Relaxed structures from a DFT study of these cases:
- interstitial H in RuAl (Pm-3m)
- a neutral Al vacancy in RuAl (Pm-3m); reconstructed, with one Ru atom moved from its own site to a site of Al
- H trapped at a vacancy of Al in RuAl (Pm-3m)
- a neutral Ru vacancy in RuAl (Pm-3m)
- H trapped at a vacancy of Ru in RuAl (Pm-3m)
- H migration by the interstitial mechanism in RuAl (Pm-3m)

They can include metastable forms, forms that only their symmetry keeps from distorting, and reference structures, such as a clean host or a free molecule. Many lattices were held, and may come from another functional. Learned potentials proposed many of the starting structures, and made any amorphous part.

A supercell (54 Al, 1 H and 54 Ru atoms), relaxed in r2SCAN:
109
Lattice="8.9562 0 8.9562 0 8.9562 8.9562 -8.9562 0 8.9562" pbc="T T T"
Al -1.496 1.492 4.482
Al 1.492 1.492 4.484
Ru 2.987 0 5.974
Ru -2.981 2.986 5.97
Ru 0 2.986 5.976
Ru 2.987 2.984 5.974
Ru -0.001 5.969 5.971
Al -4.465 1.492 7.451
Al -1.493 1.492 7.467
Al 1.493 1.492 7.464
Al 4.481 1.492 7.464
Al -1.493 4.479 7.466
Al 1.495 4.478 7.465
Ru -8.951 0.006 8.958
Ru 0.003 0 8.957
Ru 2.986 0.001 8.957
Ru 5.975 0.002 8.957
H -6.614 1.493 8.957
Ru -2.985 2.987 8.957
Ru 0.003 2.985 8.957
Ru 2.987 2.983 8.957
Ru 5.975 2.983 8.957
Ru -2.981 5.975 8.957
Ru 0.003 5.968 8.957
Al -1.493 1.492 10.447
Al 1.493 1.492 10.449
Al 4.481 1.492 10.449
Al -1.493 4.479 10.447
Al 1.495 4.478 10.449
Al 4.478 4.478 10.445
Al -1.49 7.464 10.445
Al -4.466 1.492 10.461
Al 7.465 1.492 10.454
Al -4.465 4.489 10.464
Al 1.485 7.461 10.459
Al -7.513 1.493 10.556
Ru 2.987 0 11.94
Ru -5.966 2.989 11.947
Ru -2.982 2.986 11.943
Ru 0 2.986 11.938
Ru 2.987 2.984 11.939
Ru 5.97 2.987 11.942
Ru -5.971 5.974 11.943
Ru -2.983 5.977 11.941
Ru -0.001 5.969 11.942
Ru 2.986 5.967 11.943
Ru 5.973 5.964 11.941
Ru -2.986 8.955 11.942
Ru 2.99 8.952 11.947
Ru 8.941 2.998 11.959
Ru -0.015 8.943 11.96
Al -4.477 1.492 13.435
Al -1.496 1.492 13.431
Al 1.492 1.492 13.429
Al 4.48 1.492 13.434
Al -7.462 4.479 13.437
Al -4.476 4.48 13.435
Al -1.497 4.483 13.428
Al 1.494 4.479 13.433
Al 4.48 4.48 13.435
Al 7.459 4.483 13.442
Al -4.476 7.461 13.435
Al -1.497 7.458 13.442
Al 1.495 7.462 13.437
Al 4.48 7.461 13.435
Ru -2.986 2.986 14.927
Ru -0.015 2.998 14.91
Ru 2.99 2.989 14.922
Ru -5.971 5.967 14.926
Ru -2.983 5.964 14.928
Ru -0.001 5.972 14.927
Ru 2.986 5.974 14.926
Ru 5.973 5.977 14.928
Ru -5.966 8.952 14.922
Ru -2.981 8.955 14.926
Ru 0 8.955 14.932
Ru 5.97 8.955 14.927
Al 1.443 1.492 16.314
Al -1.491 1.492 16.415
Al -4.479 4.477 16.424
Al -1.49 4.476 16.425
Al 1.485 4.48 16.41
Al 4.491 4.489 16.406
Al -7.472 7.461 16.41
Al -4.465 7.452 16.406
Al -1.492 7.462 16.422
Al 1.495 7.463 16.421
Al 4.478 7.464 16.424
Al 7.466 7.465 16.425
Ru 0.007 2.978 17.913
Ru 3.001 3.034 17.913
Ru -5.972 5.978 17.913
Ru -2.981 5.966 17.913
Ru 0.003 5.972 17.913
Ru 2.984 5.962 17.913
Ru -5.956 8.907 17.913
Ru -2.986 8.953 17.913
Al -1.49 4.476 19.401
Al 1.485 4.48 19.415
Al -4.465 7.452 19.42
Al -1.493 7.462 19.404
Al 1.495 7.462 19.405
Al 4.478 7.463 19.401
Ru -0.001 5.972 20.898
Ru -2.981 8.955 20.9
Ru 0 8.955 20.894
Al -1.497 7.458 22.384
Al 1.494 7.462 22.389
Ru -0.015 8.943 23.866

A supercell (53 Al, 1 H and 54 Ru atoms), relaxed in r2SCAN:
108
Lattice="8.9562 0 8.9562 0 8.9562 8.9562 -8.9562 0 8.9562" pbc="T T T"
Ru 0.007 0.011 2.984
Ru -0.007 2.978 2.991
Ru 1.531 1.694 4.444
Al -1.512 1.483 4.481
Ru 0.049 0.057 5.925
Ru 2.986 0.008 5.966
Ru -2.981 2.992 5.974
Ru -0.026 3.005 5.996
Ru 2.98 2.98 5.983
Ru -0.011 5.958 5.982
Al -4.468 1.482 7.459
Al -1.501 1.492 7.471
Al 1.491 1.483 7.48
Al 4.492 1.476 7.477
Al -1.528 4.502 7.498
Al 1.486 4.498 7.481
Ru 2.985 2.985 8.948
Ru -5.968 0.009 8.963
Ru -3.002 2.983 8.973
Ru -0.001 2.993 8.951
Ru 5.97 2.979 8.957
Ru 0.002 5.976 8.963
Ru 2.983 5.973 8.961
Ru -0.01 8.942 8.958
Al -7.474 1.473 10.424
Al -4.457 1.477 10.428
Al -1.485 1.484 10.439
Al 1.491 1.491 10.45
Al 7.449 1.478 10.437
Al -1.493 4.487 10.446
Al 4.478 4.474 10.449
Al 1.49 7.461 10.447
Al 4.474 1.495 10.453
Al -4.479 4.475 10.452
Al 1.496 4.475 10.455
Al -1.505 7.45 10.456
Ru -5.977 0.012 11.945
Ru -2.993 0.012 11.937
Ru 5.97 0 11.939
Ru -2.979 2.982 11.938
Ru -0.001 2.985 11.943
Ru 2.982 2.979 11.945
Ru 5.979 2.984 11.941
Ru -5.974 5.96 11.942
Ru -2.996 5.957 11.944
Ru 0.003 5.975 11.941
Ru 2.988 5.981 11.938
Ru 5.964 5.972 11.942
H -6.112 1.728 12.08
Al -4.453 1.472 13.443
Al -1.493 1.485 13.444
Al 1.489 1.492 13.437
Al 4.477 1.492 13.436
Al -7.467 4.492 13.44
Al -4.461 4.485 13.437
Al -1.493 4.485 13.444
Al 1.493 4.478 13.435
Al 4.474 4.475 13.43
Al 7.443 4.497 13.439
Al -4.474 7.457 13.44
Al -1.489 7.467 13.428
Al 1.493 7.456 13.434
Al 4.483 7.462 13.435
Ru -3.015 2.985 14.919
Ru -0.004 2.987 14.932
Ru 2.983 2.982 14.929
Ru -5.968 5.938 14.918
Ru -2.978 5.978 14.929
Ru -0.002 5.984 14.928
Ru 2.988 5.975 14.926
Ru 5.964 5.977 14.926
Ru 5.971 8.944 14.936
Ru -5.972 8.952 14.925
Ru -2.976 8.953 14.928
Al -1.494 1.498 16.422
Al 1.482 1.484 16.422
Al -4.451 4.505 16.446
Al -1.494 4.473 16.422
Al 1.482 4.486 16.417
Al 4.483 4.487 16.421
Al -7.457 7.459 16.414
Al -4.487 7.462 16.415
Al -1.486 7.468 16.411
Al 1.498 7.465 16.414
Al 4.475 7.45 16.43
Al 7.46 7.456 16.424
Ru 0.008 2.986 17.94
Ru 2.987 2.984 17.904
Ru -2.982 5.985 17.91
Ru 0 5.979 17.905
Ru 2.981 5.957 17.925
Ru 5.962 5.977 17.922
Ru -2.977 8.948 17.905
Ru 5.969 8.949 17.915
Ru 0 8.952 17.901
Ru 2.988 8.953 17.912
Al -1.519 4.504 19.38
Al 1.49 4.481 19.39
Al -4.466 7.457 19.395
Al -1.486 7.462 19.417
Al 1.484 7.461 19.404
Al 4.476 7.459 19.41
Ru 0.011 5.936 20.894
Ru 0.003 8.955 20.9
Ru 2.982 8.95 20.903
Al -1.488 7.458 22.379
Al 1.482 7.455 22.399
Ru -0.006 8.95 23.891

A supercell (53 Al, 1 H and 54 Ru atoms), relaxed in r2SCAN:
108
Lattice="8.9562 0 8.9562 0 8.9562 8.9562 -8.9562 0 8.9562" pbc="T T T"
Ru -2.971 0.001 2.986
Ru 0.023 0.022 3.003
Ru 1.635 1.34 4.335
Al -1.508 1.498 4.479
Ru 0.069 2.914 5.907
Ru 2.962 0.022 5.969
Ru 5.932 0 5.972
Ru -2.973 2.986 5.972
Ru 2.984 2.993 5.981
Ru -0.006 5.962 5.969
Al -1.476 4.464 7.449
Al -4.472 1.507 7.458
Al -1.492 1.49 7.46
Al 1.484 1.495 7.486
Al 4.488 1.505 7.477
Al 1.487 4.478 7.463
Ru -2.975 2.992 8.947
Ru -0.006 2.983 8.947
Ru -2.976 5.961 8.947
Ru -3.007 0.003 8.957
Ru 2.987 -0.001 8.951
Ru 5.97 0.003 8.961
Ru -5.973 2.975 8.982
Ru 2.988 2.987 8.953
Ru -0.004 5.966 8.951
Ru 2.978 5.983 8.966
Ru 0.01 8.953 8.988
Al -7.459 1.494 10.439
Al -4.465 1.513 10.422
Al -1.5 1.496 10.45
Al 1.491 1.494 10.449
Al 7.454 1.502 10.441
Al -4.461 4.5 10.429
Al 1.477 4.472 10.443
Al 4.482 4.476 10.441
Al -1.513 7.443 10.434
Al 1.497 7.452 10.438
Al 4.478 1.492 10.451
Al -1.491 4.48 10.461
Ru -3.03 0.003 11.943
Ru 2.992 0.005 11.946
Ru -3.022 2.985 11.939
Ru -0.008 2.982 11.941
Ru 2.987 2.984 11.943
Ru 5.973 2.984 11.938
Ru -5.971 5.963 11.943
Ru -2.989 5.974 11.945
Ru 0.013 6.003 11.939
Ru 2.981 5.954 11.94
Ru 5.95 5.97 11.943
Ru -5.997 2.975 11.962
Al -1.503 1.496 13.436
Al 1.49 1.494 13.435
Al 4.48 1.495 13.437
Al -7.474 4.498 13.438
Al -4.472 4.49 13.445
Al -1.492 4.481 13.422
Al 1.477 4.476 13.443
Al 4.484 4.474 13.449
Al 7.468 4.471 13.431
Al -4.479 7.464 13.433
Al -1.502 7.453 13.439
Al 1.496 7.452 13.436
Al -4.471 1.514 13.453
Al 4.494 7.431 13.454
Ru -0.009 0 14.926
Ru 2.986 0.003 14.927
Ru -2.99 2.995 14.938
Ru -0.01 2.987 14.931
Ru 2.982 2.988 14.93
Ru -5.971 5.968 14.929
Ru -2.984 5.969 14.928
Ru -0.008 5.979 14.934
Ru 2.982 6 14.918
Ru 5.982 5.96 14.934
Ru -0.003 8.95 14.931
Ru -2.981 8.953 14.925
Al -1.493 1.483 16.422
Al 1.477 1.501 16.42
Al -4.475 4.494 16.433
Al -1.491 4.479 16.421
Al 1.495 4.479 16.42
Al 4.468 4.477 16.418
Al 4.499 7.439 16.441
Al -7.48 7.457 16.414
Al -4.473 7.454 16.417
Al -1.509 7.46 16.432
Al 1.478 7.452 16.434
Al 7.464 7.474 16.419
Ru -2.984 2.987 17.911
Ru -0.008 2.992 17.922
Ru -2.981 5.967 17.909
Ru -0.007 5.974 17.916
Ru 2.98 5.972 17.913
Ru -5.974 8.955 17.896
Ru -0.008 8.951 17.915
Al -1.508 4.49 19.406
Al 1.48 4.494 19.396
Al -4.472 7.442 19.388
Al -1.506 7.465 19.409
Al 1.496 7.466 19.409
Al 4.479 7.462 19.405
Ru 0.001 2.986 20.889
Ru -0.007 5.973 20.895
H -4.677 8.946 20.891
Ru -0.007 8.955 20.897
Al -1.503 7.463 22.394
Al 1.491 7.465 22.392

A supercell (54 Al, 1 H and 53 Ru atoms), relaxed in r2SCAN:
108
Lattice="8.9562 0 8.9562 0 8.9562 8.9562 -8.9562 0 8.9562" pbc="T T T"
H -0.001 0 1.292
Ru 0 0.001 2.943
Al -1.494 1.495 4.47
Al 1.494 1.495 4.469
Ru -5.984 0.001 5.985
Ru -2.976 0.001 5.97
Ru 0 0 5.966
Ru 2.976 0.001 5.97
Ru 5.984 0.001 5.985
Ru -2.982 2.983 5.967
Ru 0 2.977 5.97
Ru 2.983 2.983 5.967
Ru 0.001 5.984 5.985
Al -4.473 1.499 7.455
Al -1.489 1.49 7.47
Al 1.489 1.49 7.47
Al 4.474 1.499 7.455
Al -1.498 4.474 7.455
Al 1.499 4.474 7.455
Ru -5.961 0.001 8.951
Ru -2.984 0.001 8.962
Ru 0 0.001 8.971
Ru 2.985 0.001 8.962
Ru 5.962 0.001 8.951
Ru -2.98 2.982 8.956
Ru 0.001 2.986 8.961
Ru 2.981 2.981 8.956
Ru 0.001 5.962 8.952
Al -1.49 1.492 10.45
Al 1.491 1.492 10.45
Al -4.478 4.479 10.438
Al 4.479 4.479 10.438
Al -7.441 1.516 10.456
Al -4.475 1.502 10.454
Al 4.475 1.502 10.454
Al 7.44 1.516 10.456
Al -1.501 4.475 10.454
Al 1.502 4.475 10.454
Al -1.516 7.441 10.456
Al 1.516 7.441 10.456
Ru -5.972 0 11.923
Ru -2.978 0.001 11.943
Ru 2.979 0.001 11.943
Ru 5.972 0.001 11.923
Ru -5.962 2.994 11.95
Ru -2.986 2.986 11.946
Ru 0 2.98 11.943
Ru 2.986 2.986 11.946
Ru 5.963 2.994 11.95
Ru -5.97 5.971 11.946
Ru -2.993 5.963 11.949
Ru 0 5.973 11.922
Ru 2.993 5.963 11.949
Ru 5.971 5.971 11.945
Ru 0 0.001 11.954
Al -4.476 1.483 13.436
Al -1.498 1.498 13.441
Al 1.498 1.498 13.441
Al 4.477 1.483 13.437
Al -7.474 4.48 13.436
Al -4.478 4.479 13.438
Al -1.482 4.477 13.436
Al 1.483 4.477 13.436
Al 4.478 4.479 13.438
Al 7.474 4.48 13.436
Al -4.479 7.474 13.436
Al -1.494 7.463 13.425
Al 1.494 7.462 13.425
Al 4.48 7.474 13.436
Ru 0 0 14.941
Ru -2.99 2.991 14.923
Ru 0 2.973 14.941
Ru 2.99 2.991 14.923
Ru -5.965 5.966 14.923
Ru -2.982 5.975 14.924
Ru 0 5.98 14.926
Ru 2.983 5.975 14.923
Ru 5.966 5.966 14.923
Al -1.503 1.504 16.422
Al 1.503 1.504 16.421
Al -4.478 4.479 16.429
Al -1.498 4.483 16.412
Al 1.499 4.484 16.412
Al 4.478 4.479 16.429
Al -7.453 7.454 16.422
Al -4.474 7.458 16.412
Al -1.489 7.468 16.426
Al 1.489 7.467 16.426
Al 4.474 7.459 16.412
Al 7.454 7.453 16.422
Ru -2.975 2.976 17.91
Ru 0 2.995 17.907
Ru 2.975 2.976 17.91
Ru -5.98 5.981 17.91
Ru -2.98 5.977 17.913
Ru 0 5.973 17.918
Ru 2.981 5.977 17.913
Ru 5.981 5.981 17.91
Al -1.501 4.482 19.41
Al 1.502 4.482 19.41
Al -4.475 7.456 19.41
Al -1.49 7.466 19.406
Al 1.491 7.466 19.406
Al 4.475 7.456 19.41
Ru 0 2.985 20.879
Ru 0 5.978 20.899
Al -1.497 7.459 22.397
Al 1.498 7.459 22.397
